Relaxed structures: InP/In0.5Ga0.5As on In0.8125Al0.1875P(001)

Each layer is strained to the substrate's lattice, and an alloy is one quasirandom cell.

Bulk In0.5Ga0.5As, strained in its (001) plane (16 As, 8 Ga and 8 In atoms), relaxed in r2SCAN+rVV10:
32
Lattice="8.2109 0 0 0 8.2109 0 0 0 11.8566" pbc="T T T"
Ga 4.137 4.136 0.687
Ga 8.173 4.144 0.674
Ga 4.145 8.173 0.698
In 8.176 8.177 0.69
As 2.048 4.108 1.994
As 2.161 0.004 2.107
As 6.155 4.206 2.11
As 6.052 8.106 2.224
In 2.088 6.122 3.647
Ga 6.117 6.117 3.647
In 2.096 2.095 3.652
In 6.121 2.087 3.659
As 8.102 6.157 5.064
As 0.006 2.047 5.188
As 4.211 6.053 5.187
As 4.107 2.161 5.31
Ga 4.146 4.146 6.727
In 8.176 4.143 6.716
In 4.142 8.175 6.728
In 8.169 8.168 6.723
As 2.157 4.212 8.15
As 6.057 4.109 8.264
As 2.049 8.102 8.268
As 6.156 0.004 8.381
In 2.086 2.087 9.684
Ga 6.12 2.091 9.7
Ga 2.091 6.119 9.677
Ga 6.127 6.127 9.688
As 0.003 6.056 11.007
As 8.106 2.158 11.115
As 4.11 6.154 11.116
As 4.208 2.05 11.224

A superlattice of the two layers (24 As, 12 Ga, 36 In and 24 P atoms), relaxed in r2SCAN:
96
Lattice="8.2109 0 0 0 8.2109 0 0 0 35.7031" pbc="T T T"
In 8.195 4.128 0.732
In 4.122 8.186 0.737
In 8.195 8.187 0.732
In 4.122 4.129 0.782
P 2.041 4.126 2.23
P 2.051 8.188 2.215
P 6.16 8.205 2.25
P 6.172 4.11 2.265
In 2.05 2.048 3.703
In 6.162 2.048 3.742
In 2.05 6.161 3.746
In 6.163 6.162 3.754
P 0.011 2.051 5.223
P 4.096 2.052 5.217
P 0.003 6.16 5.242
P 4.104 6.158 5.235
In 0.003 0.005 6.725
In 4.104 0.004 6.721
In 0.003 4.1 6.724
In 4.103 4.1 6.723
P 2.053 0.001 8.216
P 6.16 0.001 8.213
P 2.053 4.104 8.221
P 6.159 4.103 8.217
In 2.05 2.049 9.71
In 6.162 2.049 9.711
In 2.05 6.161 9.71
In 6.162 6.161 9.711
P 0.002 2.049 11.208
P 4.105 2.041 11.196
P 0.003 6.161 11.212
P 4.104 6.169 11.2
In 0.005 0.002 12.712
In 4.101 0.002 12.71
In 0.005 4.102 12.702
In 4.101 4.102 12.666
P 2.053 0.01 14.22
P 6.158 0.002 14.202
P 2.072 4.093 14.181
P 6.14 4.102 14.162
In 2.072 2.069 15.718
In 6.139 2.07 15.675
In 2.071 6.14 15.675
In 6.139 6.14 15.666
P 8.206 6.069 17.134
P 4.128 2.047 17.238
P 8.19 2.144 17.168
P 4.109 6.158 17.204
Ga 4.118 4.118 18.492
Ga 8.19 4.122 18.483
Ga 4.123 8.191 18.506
In 8.189 8.197 18.546
As 2.049 4.107 19.824
As 6.153 4.18 19.902
As 2.169 0.004 19.952
As 6.036 8.124 20.032
Ga 6.111 6.11 21.43
In 2.1 2.1 21.48
In 6.118 2.089 21.482
In 2.088 6.117 21.476
As 8.089 6.154 22.869
As 0.004 2.045 23.006
As 4.22 6.05 22.996
As 4.109 2.162 23.135
Ga 4.149 4.15 24.541
In 8.173 4.144 24.528
In 4.143 8.172 24.54
In 8.163 8.162 24.535
As 2.158 4.214 25.959
As 6.056 4.112 26.077
As 2.048 8.1 26.078
As 6.153 0.006 26.198
In 2.088 2.089 27.493
Ga 6.116 2.097 27.515
Ga 2.094 6.118 27.489
Ga 6.125 6.127 27.5
As 0.003 6.05 28.81
As 8.106 2.171 28.921
As 4.111 6.153 28.932
As 4.207 2.054 29.044
Ga 8.17 4.151 30.349
In 8.177 8.179 30.325
Ga 4.138 4.141 30.371
Ga 4.149 8.172 30.371
As 2.044 4.113 31.673
As 2.144 0.002 31.75
As 6.159 4.218 31.802
As 6.077 8.103 31.878
In 2.073 2.079 33.306
In 6.143 2.075 33.317
In 2.068 6.14 33.312
Ga 6.141 6.141 33.341
As 4.195 6.134 34.825
As 8.121 6.158 34.789
As 0.006 2.053 34.876
As 4.104 2.073 34.915
